Relaxed surfaces of Ba3RuO6 (P21/c)

Miller indices refer to the conventional cell with roughly a = 6.3 Å, b = 6.3 Å, c = 10.7 Å, beta = 124.0°. A slab's termination, or an adsorbate's site, needn't be the most stable one. Unless it was free, the lattice is the bulk crystal's, which may come from another functional.

A (001) slab (12 Ba, 24 O and 4 Ru atoms, net moment 8 μB), relaxed in r2SCAN with the first 20 atoms held:
40
Lattice="6.2702 0 0 0 6.1148 0 0 0 31.8982" pbc="T T F"
O 5.037 1.813 12.253
O 4.757 4.527 12.269
Ba 0.478 0 12.732
Ru 3.613 3.057 12.732
O 2.469 1.588 13.196
O 2.189 4.301 13.212
O 4.257 3.143 14.526
Ba 3.626 5.961 14.85
Ba 0.703 2.904 14.968
O 0.073 0.086 15.292
O 2.141 1.244 16.606
O 1.861 4.646 16.622
Ru 0.717 0 17.086
Ba 3.852 3.057 17.086
O 5.843 1.469 17.549
O 5.563 4.871 17.565
O 1.36 6.029 18.879
Ba 0.73 3.211 19.203
Ba 4.077 0.154 19.321
O 3.447 2.972 19.645
O 0.779 5.476 7.204
Ba 3.35 3.186 8.257
Ru 0.219 0.116 8.646
O 1.492 1.521 8.653
O 5.165 1.379 8.782
O 5.105 4.889 8.974
O 1.006 5.639 10.183
Ba 0.21 3.137 10.558
Ba 3.537 0.193 10.7
O 3.038 3 10.845
O 5.546 1.993 21.129
O 4.967 4.65 21.217
Ba 0.895 6.029 21.444
Ru 3.916 2.996 21.494
O 2.987 1.336 21.747
O 2.312 3.979 21.828
Ba 0.579 2.742 23.441
O 4.323 3.119 23.351
Ba 4.111 5.866 23.462
O 0.192 0.335 23.83

A (010) slab (12 Ba, 24 O and 4 Ru atoms, net moment 8 μB), relaxed in r2SCAN with the first 16 atoms held:
40
Lattice="6.2702 0 0 -0.4778 8.7062 0 0 0 28.1485" pbc="T T F"
Ba -0.252 6.47 12.392
Ru 3.135 0 12.546
O 2.492 1.794 12.46
Ba 2.896 4.353 12.546
O 3.301 6.913 12.631
Ba 6.045 2.236 12.699
O 1.233 8.227 13.79
O 4.279 0.464 14.015
O 0.905 4.817 14.134
O 4.608 3.874 14.359
Ba 2.671 6.589 15.449
O 0.405 2.56 15.517
Ba 0 0 15.603
Ru -0.239 4.353 15.603
O 5.388 6.147 15.689
Ba 3.122 2.117 15.756
O 5.572 4.094 8.054
O 3.906 0.1 8.449
Ba 0.043 0.065 9.017
Ru -0.103 4.283 9.651
O 5.81 6.191 9.721
Ba 3.066 6.781 9.706
Ba 3.149 1.979 9.779
O 0.296 2.42 9.893
O 1.632 4.598 10.099
O 4.944 4.118 11.018
O 1.475 8.288 11.061
O 4.613 0.375 11.319
O 1.239 4.729 16.829
O 4.849 3.934 17.088
O 1.57 8.472 17.13
O 5.006 0.244 18.05
O 3.192 6.773 18.256
O 2.914 1.838 18.428
Ba 0.169 2.427 18.443
Ba -0.225 6.332 18.369
Ru 2.793 8.636 18.497
Ba 2.939 4.418 19.131
O 0.532 4.454 19.7
O 2.197 8.447 20.095
